Relaxed structures from a DFT study of a free-standing (101) film of 6 cation layers cut from tetragonal (P42/nmc) ZrO2; indexed on a 3.6 × 3.6 × 5.2 Å cell, bare, doped with 1 Ti for Zr per 45 Å² cell

They can include metastable forms, forms that only their symmetry keeps from distorting, and reference structures, such as a clean host or a free molecule. Many lattices were held, and may come from another functional. Learned potentials proposed many of the starting structures, and made any amorphous part.

A film (48 O, 1 Ti and 23 Zr atoms), relaxed in r2SCAN+rVV10:
72
Lattice="7.1895 0 0 3.5947 6.3247 0 0 0 30.7" pbc="T T F"
O 3.549 0.24 6.978
O 7.145 0.241 6.98
O 5.388 3.736 7.185
O 8.984 3.737 7.185
Zr 3.583 4.686 7.801
Zr 7.178 4.687 7.801
Zr 1.827 1.426 7.92
Zr 5.424 1.428 7.92
O 3.604 2.31 8.49
O 7.199 2.314 8.485
O 5.371 5.874 8.736
O 8.963 5.875 8.736
O 3.582 4.466 9.887
O 7.174 4.467 9.89
O 1.801 1.683 10.143
O 5.402 1.683 10.144
Zr 3.601 2.579 10.739
Zr 7.197 2.581 10.74
Zr 5.394 5.701 10.794
Zr 8.986 5.704 10.795
O 3.595 0.261 11.366
O 7.19 0.25 11.381
O 5.382 3.809 11.644
O 8.982 3.81 11.64
O 3.585 2.382 12.837
O 7.19 2.382 12.828
O 5.4 5.954 13.13
O 8.979 5.955 13.128
Zr 3.594 0.508 13.713
Zr 7.189 0.503 13.703
Zr 8.992 3.646 13.725
Zr 5.389 3.656 13.733
O 3.593 4.522 14.295
O 7.194 4.496 14.33
O 1.785 1.769 14.607
O 5.393 1.771 14.598
O 3.582 0.323 15.781
O 7.176 0.321 15.79
O 5.374 3.931 16.077
O 9.013 3.908 16.079
Zr 1.796 1.61 16.682
Zr 5.423 1.58 16.664
Zr 3.591 4.786 16.688
Zr 7.201 4.76 16.655
O 7.193 2.494 17.188
O 3.623 2.437 17.294
O 8.962 6.043 17.564
O 5.363 6.057 17.575
O 7.184 4.577 18.743
O 3.505 4.6 18.764
O 5.498 1.836 19.018
O 1.754 1.956 19.032
Zr 3.667 2.672 19.53
Zr 5.469 5.847 19.633
Zr 7.201 2.761 19.692
Zr 8.974 5.896 19.67
O 3.598 0.504 19.91
O 7.258 0.345 20.354
O 5.365 3.965 20.477
O 8.814 4.081 20.678
O 3.585 2.558 21.602
O 7.006 2.503 21.776
O 5.227 0.14 22.018
O 5.632 6.034 21.951
Zr 7.435 0.538 22.439
Zr 5.43 3.878 22.577
Ti 3.773 1.134 22.709
Zr 8.869 3.762 22.686
O 3.533 4.84 23.106
O 1.786 1.818 23.365
O 7.177 4.441 23.47
O 4.825 2.15 23.722

A film (48 O, 1 Ti and 23 Zr atoms), relaxed in r2SCAN+rVV10:
72
Lattice="7.1895 0 0 3.5947 6.3247 0 0 0 30.6" pbc="T T F"
O 3.552 0.261 6.989
O 7.124 0.256 6.983
O 8.972 3.749 7.193
O 5.379 3.761 7.186
Zr 3.574 4.704 7.806
Zr 7.165 4.703 7.806
Zr 5.41 1.432 7.92
Zr 1.818 1.456 7.93
O 3.597 2.334 8.492
O 7.184 2.329 8.492
O 5.358 5.896 8.738
O 8.956 5.888 8.746
O 3.571 4.486 9.895
O 7.163 4.485 9.893
O 1.795 1.706 10.144
O 5.388 1.694 10.15
Zr 3.596 2.599 10.743
Zr 7.182 2.597 10.742
Zr 5.383 5.717 10.796
Zr 8.978 5.725 10.804
O 3.58 0.273 11.38
O 7.186 0.276 11.378
O 5.375 3.829 11.644
O 8.968 3.824 11.643
O 3.597 2.402 12.836
O 7.16 2.402 12.837
O 5.382 5.956 13.142
O 8.978 5.977 13.125
Zr 3.581 0.524 13.714
Zr 7.183 0.524 13.715
Zr 5.382 3.667 13.741
Zr 8.976 3.665 13.718
O 3.569 4.524 14.326
O 7.195 4.525 14.326
O 1.786 1.795 14.584
O 5.38 1.772 14.613
O 3.531 0.342 15.79
O 7.232 0.342 15.79
O 5.383 3.947 16.053
O 8.977 3.881 16.098
Zr 1.789 1.625 16.674
Zr 5.384 1.612 16.68
Zr 3.573 4.777 16.666
Zr 7.193 4.777 16.666
O 3.618 2.488 17.266
O 7.149 2.488 17.267
O 8.977 6.066 17.497
O 5.382 6.011 17.566
O 3.446 4.611 18.77
O 7.32 4.611 18.77
O 1.789 1.894 18.943
O 5.383 1.784 19.083
Zr 8.979 5.795 19.63
Zr 5.384 5.938 19.583
Zr 3.589 2.697 19.658
Zr 7.179 2.697 19.656
O 3.482 0.449 20.277
O 7.286 0.45 20.276
O 5.381 4.084 20.41
O 8.978 3.814 20.655
O 3.938 2.509 21.678
O 6.826 2.512 21.676
O 8.98 6.154 21.675
O 5.383 5.988 22.26
Zr 3.724 0.661 22.536
Zr 7.046 0.668 22.536
Zr 5.381 3.914 22.465
Ti 8.978 3.771 22.601
O 3.388 4.629 23.137
O 7.379 4.633 23.135
O 1.784 2.055 23.178
O 5.384 1.366 23.617

A film (48 O, 1 Ti and 23 Zr atoms), relaxed in r2SCAN+rVV10:
72
Lattice="7.1895 0 0 3.5947 6.3247 0 0 0 30.4" pbc="T T F"
O 3.533 0.253 6.983
O 7.132 0.253 6.988
O 5.37 3.749 7.19
O 8.969 3.749 7.189
Zr 3.567 4.697 7.807
Zr 7.162 4.698 7.806
Zr 1.811 1.437 7.924
Zr 5.406 1.439 7.925
O 3.588 2.322 8.497
O 7.183 2.329 8.485
O 5.357 5.885 8.742
O 8.946 5.886 8.741
O 3.563 4.48 9.892
O 7.16 4.478 9.895
O 1.783 1.694 10.147
O 5.389 1.695 10.146
Zr 3.586 2.589 10.745
Zr 7.181 2.594 10.739
Zr 5.377 5.715 10.801
Zr 8.974 5.714 10.8
O 3.58 0.276 11.361
O 7.174 0.262 11.394
O 5.364 3.82 11.643
O 8.968 3.82 11.646
O 3.578 2.392 12.845
O 7.168 2.399 12.828
O 5.387 5.964 13.131
O 8.96 5.963 13.133
Zr 3.578 0.519 13.712
Zr 7.173 0.519 13.714
Zr 5.381 3.655 13.727
Zr 8.963 3.66 13.733
O 3.581 4.537 14.284
O 7.171 4.5 14.356
O 1.752 1.78 14.603
O 5.401 1.779 14.608
O 3.574 0.346 15.758
O 7.17 0.326 15.823
O 5.348 3.91 16.079
O 9.002 3.927 16.076
Zr 3.584 4.776 16.627
Zr 1.799 1.597 16.682
Zr 5.376 1.617 16.69
Zr 7.169 4.773 16.694
O 7.189 2.51 17.169
O 3.579 2.434 17.341
O 5.496 6.055 17.571
O 8.837 6.065 17.578
O 3.583 4.682 18.659
O 7.119 4.464 18.85
O 1.678 1.904 19.004
O 5.501 1.987 19.009
Ti 7.201 2.676 19.462
Zr 3.57 2.773 19.622
Zr 9.034 5.839 19.631
Zr 5.357 5.866 19.658
O 3.62 0.468 20.146
O 7.174 0.448 20.216
O 9.156 4.005 20.454
O 5.044 4.069 20.568
O 7.131 2.718 21.351
O 3.439 2.486 21.716
O 8.995 6.073 21.863
O 5.4 6.227 21.888
Zr 3.68 0.593 22.394
Zr 7.191 0.926 22.387
Zr 8.982 3.819 22.523
Zr 5.307 3.843 22.567
O 7.137 4.759 23.145
O 3.567 4.659 23.244
O 5.44 1.89 23.271
O 1.385 2.035 23.417

A film (48 O, 1 Ti and 23 Zr atoms), relaxed in r2SCAN+rVV10:
72
Lattice="7.1895 0 0 3.5947 6.3247 0 0 0 30.6" pbc="T T F"
O 3.579 0.269 7.03
O 7.14 0.264 7.025
O 5.384 3.774 7.223
O 8.978 3.751 7.234
Zr 3.586 4.709 7.847
Zr 7.173 4.709 7.847
Zr 5.402 1.427 7.959
Zr 1.81 1.471 7.971
O 3.601 2.342 8.533
O 7.181 2.338 8.531
O 5.371 5.903 8.774
O 8.968 5.891 8.789
O 3.578 4.494 9.936
O 7.175 4.493 9.934
O 1.795 1.715 10.177
O 5.39 1.691 10.194
Zr 3.599 2.604 10.782
Zr 7.181 2.603 10.78
Zr 5.387 5.719 10.828
Zr 8.982 5.729 10.854
O 3.575 0.281 11.421
O 7.198 0.28 11.424
O 5.38 3.834 11.674
O 8.976 3.821 11.685
O 3.622 2.407 12.88
O 7.142 2.405 12.874
O 8.98 6 13.15
O 5.387 5.94 13.181
Zr 3.574 0.523 13.75
Zr 7.197 0.525 13.745
Zr 5.386 3.676 13.776
Zr 8.984 3.654 13.761
O 7.215 4.533 14.349
O 3.56 4.542 14.351
O 1.783 1.792 14.601
O 5.385 1.756 14.661
O 3.444 0.328 15.837
O 7.303 0.345 15.849
O 8.987 3.844 16.137
O 5.387 3.998 16.054
Zr 1.793 1.579 16.739
Zr 5.416 1.595 16.694
Zr 3.574 4.773 16.701
Zr 7.206 4.769 16.693
O 3.677 2.473 17.271
O 7.123 2.511 17.287
O 8.969 6.057 17.47
O 5.358 5.991 17.789
O 3.321 4.558 18.74
O 7.341 4.633 18.763
O 1.795 2.012 18.88
O 5.43 1.704 19.127
Zr 3.609 2.696 19.526
Zr 7.21 2.735 19.606
Zr 8.998 5.819 19.626
Ti 5.522 5.797 19.683
O 0.266 0.298 20.226
O 3.457 0.431 20.171
O 5.406 4.039 20.298
O 8.862 3.912 20.62
O 3.714 2.607 21.567
O 6.923 2.424 21.65
O 9.015 6.233 21.781
O 5.553 5.885 21.993
Zr 7.401 0.477 22.362
Zr 3.689 0.807 22.494
Zr 5.436 3.689 22.543
Zr 8.981 3.761 22.622
O 1.784 1.783 23.22
O 3.549 4.76 23.162
O 7.269 4.524 23.301
O 5.026 1.945 23.575

A film (48 O, 1 Ti and 23 Zr atoms), relaxed in r2SCAN+rVV10:
72
Lattice="7.1895 0 0 3.5947 6.3247 0 0 0 30.5" pbc="T T F"
O 6.951 0.224 7.023
O 3.582 0.31 7.21
O 8.946 3.71 7.337
O 5.429 3.816 7.279
Zr 7.161 4.686 7.93
Zr 5.458 1.352 8.032
Zr 3.603 4.735 7.96
Zr 1.925 1.56 8.089
O 3.662 2.464 8.572
O 7.212 2.26 8.698
O 5.248 5.947 8.834
O 9.026 5.841 8.913
O 7.101 4.507 9.959
O 3.612 4.501 10.123
O 1.917 1.706 10.27
O 5.343 1.655 10.29
Zr 3.654 2.623 10.863
Zr 7.202 2.57 10.889
Zr 5.405 5.721 10.908
Zr 9.021 5.742 10.973
O 7.218 0.386 11.359
O 3.605 0.164 11.662
O 5.522 3.804 11.788
O 8.825 3.83 11.78
O 3.579 2.454 12.884
O 7.191 2.258 13.107
O 5.212 5.991 13.264
O 9.194 6.011 13.269
Zr 3.598 0.536 13.845
Ti 7.215 0.508 13.792
Zr 5.379 3.642 13.867
Zr 9.009 3.634 13.861
O 7.196 4.622 14.286
O 3.597 4.387 14.558
O 1.996 1.77 14.714
O 5.172 1.786 14.72
O 7.187 0.382 15.69
O 3.592 0.291 15.976
O 5.464 3.888 16.162
O 8.921 3.881 16.158
Zr 3.596 4.787 16.715
Zr 1.815 1.585 16.761
Zr 5.378 1.587 16.759
Zr 7.195 4.755 16.76
O 3.596 2.522 17.314
O 7.191 2.391 17.393
O 5.259 6.025 17.617
O 9.115 6.022 17.613
O 7.188 4.624 18.805
O 3.593 4.585 18.863
O 1.829 1.808 19.096
O 5.364 1.807 19.096
Zr 3.597 2.708 19.679
Zr 7.191 2.69 19.661
Zr 5.377 5.823 19.727
Zr 9.009 5.823 19.726
O 3.598 0.361 20.345
O 7.193 0.429 20.307
O 5.419 3.928 20.569
O 8.954 3.928 20.569
O 3.59 2.525 21.73
O 7.185 2.529 21.729
O 5.375 6.078 21.972
O 9.012 6.077 21.971
Zr 3.605 0.616 22.527
Zr 7.199 0.677 22.557
Zr 5.384 3.711 22.659
Zr 8.99 3.711 22.658
O 3.595 4.638 23.292
O 7.19 4.681 23.266
O 1.774 1.826 23.477
O 5.393 1.825 23.476

A film (48 O, 1 Ti and 23 Zr atoms), relaxed in r2SCAN+rVV10:
72
Lattice="7.1895 0 0 3.5947 6.3247 0 0 0 30.4" pbc="T T F"
O 3.603 0.259 7.02
O 7.103 0.257 7.016
O 5.378 3.723 7.219
O 8.972 3.786 7.197
Zr 3.576 4.696 7.837
Zr 7.167 4.696 7.836
Zr 1.805 1.432 7.946
Zr 5.399 1.449 7.944
O 3.553 2.345 8.508
O 7.218 2.338 8.508
O 5.365 5.901 8.733
O 8.964 5.857 8.792
O 3.696 4.477 9.939
O 7.048 4.474 9.934
O 5.384 1.753 10.121
O 1.792 1.635 10.198
Zr 3.572 2.582 10.768
Zr 7.199 2.58 10.768
Zr 5.382 5.686 10.84
Zr 8.978 5.724 10.812
O 3.645 0.277 11.393
O 7.12 0.283 11.392
O 8.969 3.854 11.572
O 5.378 3.757 11.839
O 3.37 2.374 12.82
O 7.386 2.376 12.823
O 5.381 6.055 13.017
O 8.978 5.873 13.257
Zr 3.562 0.528 13.68
Zr 7.202 0.53 13.681
Zr 8.977 3.621 13.706
Ti 5.384 3.676 13.751
O 3.764 4.46 14.287
O 7.002 4.465 14.286
O 5.38 1.926 14.458
O 1.787 1.715 14.656
O 3.712 0.335 15.747
O 7.051 0.334 15.746
O 8.978 3.992 15.913
O 5.385 3.838 16.211
Zr 5.384 1.616 16.631
Zr 3.589 4.773 16.626
Zr 7.18 4.775 16.627
Zr 1.792 1.584 16.682
O 3.531 2.481 17.234
O 7.24 2.478 17.234
O 5.383 6.044 17.475
O 8.977 6.021 17.56
O 3.624 4.617 18.718
O 7.137 4.616 18.719
O 5.386 1.874 18.917
O 1.794 1.796 19.034
Zr 3.593 2.719 19.564
Zr 7.182 2.717 19.555
Zr 5.391 5.84 19.62
Zr 8.992 5.832 19.612
O 3.622 0.413 20.215
O 7.165 0.419 20.213
O 8.976 3.949 20.442
O 5.369 3.939 20.482
O 3.551 2.538 21.624
O 7.186 2.552 21.612
O 5.396 6.119 21.837
O 8.994 6.075 21.895
Zr 3.626 0.649 22.428
Zr 7.21 0.679 22.436
Zr 8.977 3.725 22.545
Zr 5.378 3.734 22.559
O 3.601 4.673 23.174
O 7.171 4.685 23.168
O 1.735 1.849 23.384
O 5.364 1.844 23.356
